Relaxed structures from a DFT study of a vacancy of O next to a vacancy of Zr in HfZrO4 (Pc); polar orthorhombic phase, Hf and Zr in alternate (001) planes, on the O site with 1 Hf and 2 Zr at a mean 2.11 Å

They can include metastable forms, forms that only their symmetry keeps from distorting, and reference structures, such as a clean host or a free molecule. Many lattices were held, and may come from another functional. Learned potentials proposed many of the starting structures, and made any amorphous part.

A supercell with the defect (24 Hf, 95 O and 23 Zr atoms, charge -3, net moment 1 μB), relaxed in HSE06:
142
Lattice="-5.2731 -10.1022 5.0861 -5.25 5.0511 -10.1482 5.2808 -5.0511 -10.1641" pbc="T T T"
Zr -0.119 -1.16 -17.75
O -1.39 -4.853 -16.484
O -1.372 0.197 -16.483
O -0.698 -2.193 -15.954
Hf -2.449 -6.207 -15.224
Hf 0.198 -3.88 -15.23
Hf -2.434 -1.178 -15.215
O -3.681 -5.066 -14.084
O -1.112 -4.919 -13.971
O -3.803 -0.167 -13.959
O -1.183 0.191 -13.941
O -1.99 -7.226 -13.422
O 0.715 -2.87 -13.437
O -4.566 -2.841 -13.416
O -1.905 -2.184 -13.436
Zr -0.119 -6.233 -12.686
Zr -2.8 -3.91 -12.667
Zr 2.487 -3.841 -12.685
Zr -0.144 -1.181 -12.675
Zr -2.776 1.196 -12.659
Zr -2.72 -8.922 -12.644
O -3.995 -10.322 -11.412
O -1.376 -9.943 -11.407
O 1.256 -5.251 -11.42
O -3.874 -5.173 -11.355
O 3.867 -4.875 -11.427
O -1.322 -4.846 -11.424
O -4.044 -0.14 -11.399
O -1.405 0.183 -11.396
O -0.732 -7.265 -10.911
O -3.383 -2.781 -10.893
O 1.893 -2.843 -10.918
O -0.719 -2.187 -10.851
O -3.329 -7.938 -10.848
O -5.964 -2.17 -10.832
O -3.342 2.195 -10.812
O -5.979 -7.231 -10.424
Hf -2.442 -11.283 -10.156
Hf 0.195 -8.921 -10.162
Hf -2.472 -6.193 -10.193
Hf 2.831 -6.229 -10.15
Hf -5.077 -3.961 -10.218
Hf 0.206 -3.873 -10.152
Hf -5.057 -8.899 -10.11
Hf -2.454 -1.177 -10.139
Hf -5.083 1.189 -10.127
O -3.807 -10.303 -8.875
O -1.181 -9.928 -8.918
O -3.849 -5.266 -8.866
O 1.456 -5.224 -8.903
O -1.211 -4.878 -8.899
O 4.124 -4.903 -8.911
O -3.83 -0.173 -8.876
O -6.445 0.18 -8.868
O -1.206 0.199 -8.877
O -6.456 -4.838 -8.826
O -1.913 -12.292 -8.376
O 0.705 -7.908 -8.381
O 3.351 -7.236 -8.366
O -1.933 -7.233 -8.334
O -4.559 -2.884 -8.344
O 0.655 -2.903 -8.327
O -7.211 -2.159 -8.308
O -1.946 -2.173 -8.336
O -4.552 2.203 -8.333
O -4.558 -7.985 -8.228
O -7.275 -7.154 -8.149
Zr -0.143 -11.282 -7.63
Zr -2.763 -8.931 -7.585
Zr 2.473 -8.907 -7.602
Zr -5.431 -6.265 -7.612
Zr -0.164 -6.241 -7.593
Zr -8.035 -3.88 -7.601
Zr -2.804 -3.883 -7.616
Zr 2.507 -3.823 -7.619
Zr -5.413 -1.213 -7.605
Zr -0.146 -1.185 -7.617
Zr -2.781 1.181 -7.607
O 1.23 -10.299 -6.374
O -1.372 -9.962 -6.387
O -4.039 -10.275 -6.325
O -9.304 -5.248 -6.333
O -4.045 -5.243 -6.329
O 1.212 -5.234 -6.327
O -6.67 -4.86 -6.295
O -1.414 -4.869 -6.331
O -4.042 -0.19 -6.329
O -1.414 0.175 -6.335
O -0.706 -12.326 -5.838
O -3.327 -7.92 -5.753
O 1.906 -7.869 -5.848
O -0.715 -7.256 -5.785
O -3.348 -2.858 -5.792
O 1.919 -2.831 -5.811
O -5.976 -2.204 -5.789
O -0.716 -2.193 -5.775
O -3.346 2.178 -5.787
O -5.965 -7.241 -5.729
O -8.627 -2.868 -5.742
Hf 0.176 -14.003 -5.125
Hf -5.063 -8.942 -5.056
Hf -5.079 -3.888 -5.074
Hf 0.204 -3.874 -5.081
Hf -2.443 -1.176 -5.072
Hf -2.378 -11.279 -4.997
Hf 0.171 -8.981 -5.009
Hf -7.696 -6.225 -5.05
Hf -2.427 -6.247 -5.047
O -1.384 -9.734 -3.924
O -3.889 -10.35 -3.797
O -9.065 -5.152 -3.813
O -3.817 -5.222 -3.815
O -6.426 -4.886 -3.787
O -1.181 -4.855 -3.811
O -3.8 -0.169 -3.808
O -1.182 0.173 -3.818
O -1.967 -12.404 -3.391
O -4.555 -7.943 -3.263
O -4.571 -2.872 -3.276
O 0.689 -2.878 -3.267
O -1.94 -2.174 -3.266
O -7.209 -7.212 -3.233
O -1.958 -7.158 -3.198
Zr -0.15 -1.186 -2.556
Zr -2.728 -8.979 -2.538
Zr -5.391 -6.269 -2.524
Zr -0.156 -6.242 -2.508
Zr -2.779 -3.875 -2.538
O -4.056 -10.267 -1.267
O -4.045 -5.217 -1.266
O -1.468 -9.807 -1.153
O -1.421 -4.843 -1.245
O -3.388 -7.864 -0.689
O -5.996 -7.264 -0.72
O -3.358 -2.844 -0.728
O -0.72 -2.194 -0.728
Hf -2.39 -11.253 0.002
Hf -5.064 -8.927 0.007
Hf -2.443 -6.236 0.007
O -3.835 -10.277 1.266
O -3.835 -5.219 1.25
O -4.564 -7.94 1.826
